Relaxed point defects in BiGeSbO6 (P312)

Each is one defect in a periodic cell, named by the atoms that it adds and removes. Nearby atoms may have rearranged, and its site needn't be the most stable one. Unless it was free, the lattice is the bulk crystal's, which may come from another functional.

Be in place of one Bi atom (BeBi7Ge8O48Sb8, charge -1), loosely relaxed in r2SCAN:
72
Lattice="0 0 10.0318 5.1386 8.9003 0 -5.1386 8.9003 0" pbc="T T T"
Bi -2.543 4.43 0.072
Bi 2.58 4.485 0.072
Bi -0.024 8.888 0.072
O -0.891 10.571 1.446
O -0.67 13.278 1.449
O -0.929 1.75 1.45
O 1.604 2.87 1.474
O -0.657 4.434 1.464
O -3.458 6.083 1.468
O 1.63 6.114 1.466
O 4.093 7.211 1.451
O -0.967 7.27 1.476
O -3.168 8.832 1.458
O 1.869 8.851 1.467
O 1.568 11.742 1.456
Ge -0.013 2.957 2.5
Ge -2.575 7.433 2.504
Ge 2.591 7.408 2.502
Sb -2.577 10.353 2.489
Sb 2.605 10.387 2.49
Ge 0 11.861 2.536
Sb -0.018 14.85 2.49
Sb 0.001 5.938 2.566
O 0.915 1.679 3.595
O -1.592 2.847 3.63
O 0.656 4.392 3.616
O -1.667 6.129 3.614
O 3.471 6.094 3.631
O -4.141 7.256 3.604
O 1.013 7.273 3.62
O -1.883 8.855 3.633
O 3.231 8.852 3.6
O 0.936 10.575 3.585
O -1.573 11.688 3.594
O 0.64 13.313 3.594
Bi -5.133 8.898 4.937
Bi -0.031 8.917 5.007
Bi 2.567 13.317 5.01
Bi -2.539 13.361 5.006
O -0.96 1.73 6.382
O 4.128 7.212 6.386
O -3.152 8.863 6.385
O 1.567 2.824 6.527
O -0.666 4.418 6.472
O -3.463 6.129 6.536
O 1.646 6.111 6.466
O -0.968 7.276 6.486
O 1.903 8.838 6.531
O -0.911 10.595 6.49
O 1.566 11.717 6.496
O -0.639 13.296 6.482
Ge -0.03 2.949 7.517
Ge 2.599 7.391 7.515
Ge -2.561 7.455 7.525
Sb -2.578 10.364 7.546
Sb 2.592 10.378 7.544
Sb -0.004 14.85 7.542
Sb 0.006 5.928 7.57
Ge 0 11.869 7.574
O 0.764 1.411 8.485
O -4.295 7.53 8.49
O 3.534 8.852 8.488
O -1.576 2.826 8.595
O 0.638 4.357 8.633
O 3.475 6.105 8.583
O -1.675 6.165 8.633
O 1.053 7.257 8.636
O -1.896 8.855 8.604
O 0.948 10.568 8.645
O -1.595 11.693 8.649
O 0.645 13.336 8.651
Be 0 17.794 8.688

Be in place of one Bi atom (BeBi7Ge8O48Sb8, charge +1), loosely relaxed in r2SCAN:
72
Lattice="0 0 10.0318 5.1386 8.9003 0 -5.1386 8.9003 0" pbc="T T T"
Bi 2.51 4.442 0.022
Bi -0.007 8.881 0.013
Bi 2.625 13.181 0.021
O -4.73 8.645 0.806
O -3.315 8.766 1.227
O -1.118 1.945 1.363
O 1.502 2.853 1.419
O -0.636 4.494 1.42
O -1.03 10.552 1.417
O 1.656 14.92 1.414
O 1.646 6.222 1.536
O -1 7.294 1.469
O 1.936 8.837 1.484
O 1.422 11.719 1.479
O -0.737 13.301 1.475
Ge -0.093 2.994 2.478
Ge -2.595 7.356 2.468
Sb -2.71 10.376 2.451
Sb 2.538 10.446 2.517
Sb -0.03 5.934 2.574
Ge -0.111 11.772 2.562
Sb 0.103 14.683 2.565
Ge 2.37 7.525 2.701
O 3.557 6.304 3.364
O 0.772 1.617 3.505
O -4.182 7.264 3.494
O -2.036 8.836 3.474
O -1.643 2.877 3.644
O 0.631 4.38 3.611
O -1.714 6.106 3.591
O 3.216 8.911 3.626
O 0.844 10.491 3.587
O -1.685 11.642 3.604
O 0.562 13.2 3.691
O 0.913 7.251 3.762
Bi -0.002 17.789 5.045
Bi -0.127 8.933 5.124
Bi -2.596 13.293 5.142
Bi 2.602 13.279 5.129
O -0.937 1.665 6.385
O 4.093 7.186 6.403
O -3.081 8.861 6.379
O 1.607 2.808 6.483
O -0.628 4.364 6.469
O 1.67 6.047 6.546
O -3.485 6.125 6.489
O -0.964 7.221 6.501
O -0.887 10.6 6.535
O 1.59 11.684 6.518
O -0.673 13.281 6.524
O 1.843 8.798 6.55
Ge -0.004 2.891 7.522
Ge -2.562 7.407 7.532
Sb 0.001 5.883 7.596
Ge 2.601 7.379 7.588
Sb -2.547 10.347 7.581
Sb 2.603 10.315 7.568
Ge 0.026 11.874 7.606
Sb 0.005 14.852 7.558
O -4.228 7.484 8.477
O -4.307 10.331 8.509
O -1.552 2.786 8.569
O 0.649 4.304 8.631
O -1.691 6.077 8.627
O -1.851 8.814 8.613
O 3.496 8.815 8.556
O 0.679 13.327 8.647
O 3.512 6.109 8.662
O 1.03 7.213 8.683
O 0.959 10.568 8.673
O -1.597 11.707 8.677
Be -4.956 8.849 9.186

Be in place of one Bi atom (BeBi7Ge8O48Sb8, atomic moments summing to 0.8 μB), loosely relaxed in r2SCAN:
72
Lattice="0 0 10.0318 5.1386 8.9003 0 -5.1386 8.9003 0" pbc="T T T"
Bi 2.482 4.449 0.026
Bi 0.004 8.853 0.038
Bi 2.643 13.217 0.047
O -4.704 8.647 0.816
O -3.282 8.747 1.226
O -1.089 1.922 1.385
O 1.53 2.825 1.42
O -0.59 4.484 1.433
O -3.401 5.981 1.421
O -0.985 10.488 1.429
O 1.45 11.706 1.438
O -0.813 13.196 1.372
O -0.984 7.278 1.508
O 1.676 6.221 1.608
O 1.923 8.819 1.559
Sb -0.065 14.837 2.341
Sb -2.673 10.347 2.449
Ge -0.06 2.978 2.49
Ge -2.602 7.303 2.499
Sb 2.546 10.45 2.523
Ge -0.095 11.839 2.514
Sb -0.017 5.927 2.608
Ge 2.379 7.506 2.803
O 0.804 1.601 3.508
O -4.18 7.243 3.497
O -2.025 8.808 3.498
O 0.498 13.33 3.52
O -1.627 2.9 3.636
O 0.676 4.37 3.619
O -1.697 6.073 3.632
O 3.459 6.245 3.599
O 0.874 10.585 3.607
O -1.656 11.622 3.589
O 3.233 8.923 3.663
O 0.864 7.282 3.799
Bi -5.095 8.839 5.024
Bi 2.476 13.296 5.045
Bi -0.145 8.983 5.118
Bi -2.523 13.333 5.071
O -0.706 4.374 6.422
O 4.11 7.195 6.426
O -3.069 8.873 6.392
O 4.182 10.533 6.374
O 1.573 2.8 6.485
O 1.683 6.036 6.518
O -3.466 6.151 6.494
O -0.948 7.264 6.493
O -0.918 10.633 6.549
O 1.57 11.658 6.519
O -0.618 13.296 6.514
O 1.83 8.78 6.56
Ge -0.046 2.89 7.472
Sb -0.008 5.871 7.541
Ge -2.541 7.435 7.542
Ge 2.601 7.361 7.589
Sb 2.592 10.297 7.569
Sb -2.576 10.375 7.597
Ge 0.028 11.878 7.62
Sb 0.027 14.86 7.568
O 0.808 1.426 8.518
O -4.214 7.491 8.492
O -1.571 2.772 8.554
O 0.597 4.291 8.582
O -1.674 6.11 8.615
O -1.845 8.847 8.625
O 3.48 8.801 8.575
O 1.037 7.162 8.673
O 0.937 10.549 8.675
O -1.613 11.743 8.685
O 0.703 13.331 8.655
O -1.613 14.991 8.659
Be -4.954 8.854 9.192
